Relaxed point defects in Bi2Mg4O9 (P-3c1)

Each is one defect in a periodic cell, named by the atoms that it adds and removes. Nearby atoms may have rearranged, and its site needn't be the most stable one. Unless it was free, the lattice is the bulk crystal's, which may come from another functional.

One interstitial Li atom (Bi12LiMg24O54), relaxed in r2SCAN with the lattice free:
91
Lattice="0 0 -14.3234 7.9309 4.5789 -14.3234 7.9309 -4.5789 14.3234" pbc="T T T"
Bi 7.942 4.565 -26.635
O 9.008 3.017 -22.67
Mg 5.307 3.048 -21.253
O 7.11 2.829 -20.276
Bi 7.94 4.548 -19.488
Mg 2.651 1.511 -18.776
Mg 7.966 1.517 -18.776
O 6.095 1.351 -17.906
O 11.358 1.35 -17.905
O 8.742 3.236 -17.905
Mg 5.307 3.048 -17.002
O 4.477 1.699 -15.526
O 9.759 1.694 -15.533
O 6.89 3.005 -15.526
Mg 2.668 1.52 -14.542
Mg 7.95 1.527 -14.542
Mg 5.307 3.048 -14.091
O 3.423 0.13 -13.127
O 8.713 0.141 -13.097
O 13.99 0.125 -13.116
O 6.364 1.569 -13.116
O 11.652 1.56 -13.127
O 8.776 2.876 -13.127
Bi 5.302 0.008 -12.311
Bi 10.607 -0.006 -12.311
Mg 2.661 1.515 -11.634
Mg 7.958 1.524 -11.634
O 6.869 0.004 -10.754
O 1.585 -0.018 -10.743
O 12.172 -0.003 -10.735
O 4.517 1.361 -10.735
O 9.823 1.358 -10.743
O 7.162 3.208 -10.735
Mg 5.307 3.048 -9.838
Bi 0.024 -0.013 -9.19
Bi 5.297 -0.004 -9.19
Bi 10.599 0.003 -9.19
O 6.353 -1.588 -8.411
O 8.7 -0.118 -8.411
O 11.639 -1.552 -8.336
O 3.429 -0.141 -8.347
O 14.018 -0.136 -8.336
O 6.124 1.675 -8.336
O 11.414 1.69 -8.347
Mg 2.653 1.518 -7.391
Mg 7.959 1.516 -7.391
Mg 7.95 -1.531 -7.154
Mg 2.663 -1.531 -6.922
O 4.483 -1.709 -5.952
O 1.908 0.135 -5.952
O 12.526 0.141 -5.953
O 4.215 1.596 -5.953
O 9.529 1.562 -5.952
O 9.662 -1.691 -5.935
O 7.233 0.032 -5.935
Bi 5.289 0.018 -5.165
Bi 10.622 0 -5.165
Li 7.95 -1.531 -4.778
Mg 5.303 -3.041 -4.452
O 8.692 -3.144 -3.588
O 6.182 -1.366 -3.588
O 11.374 -1.365 -3.583
O 8.977 -0.081 -3.588
O 3.752 -0.02 -3.582
O 14.313 0.001 -3.583
Mg 2.663 -1.531 -2.673
Mg 7.95 -1.531 -2.414
Bi 0.014 -0.004 -2.01
Bi 5.31 0 -2.01
Bi 10.596 -0.01 -2.01
O 4.254 -1.577 -1.209
O 1.908 -0.13 -1.209
O 12.484 -0.138 -1.203
O 7.137 -2.901 -1.126
O 9.544 -1.55 -1.126
O 7.17 -0.141 -1.126
Mg 5.303 -3.06 -0.219
Mg 2.663 -1.531 0.231
Mg 7.95 -1.531 0.339
O 9.016 -3.027 1.227
O 6.121 -1.706 1.227
O 11.428 -1.707 1.207
Mg 5.302 -3.051 2.69
O 7.162 -3.235 3.57
O 4.512 -1.354 3.58
O 9.82 -1.361 3.57
Mg 7.95 -1.531 4.387
Mg 2.663 -1.531 4.486
O 8.799 -2.886 5.912
Mg 5.308 -3.047 6.932
O 6.956 -2.933 8.389
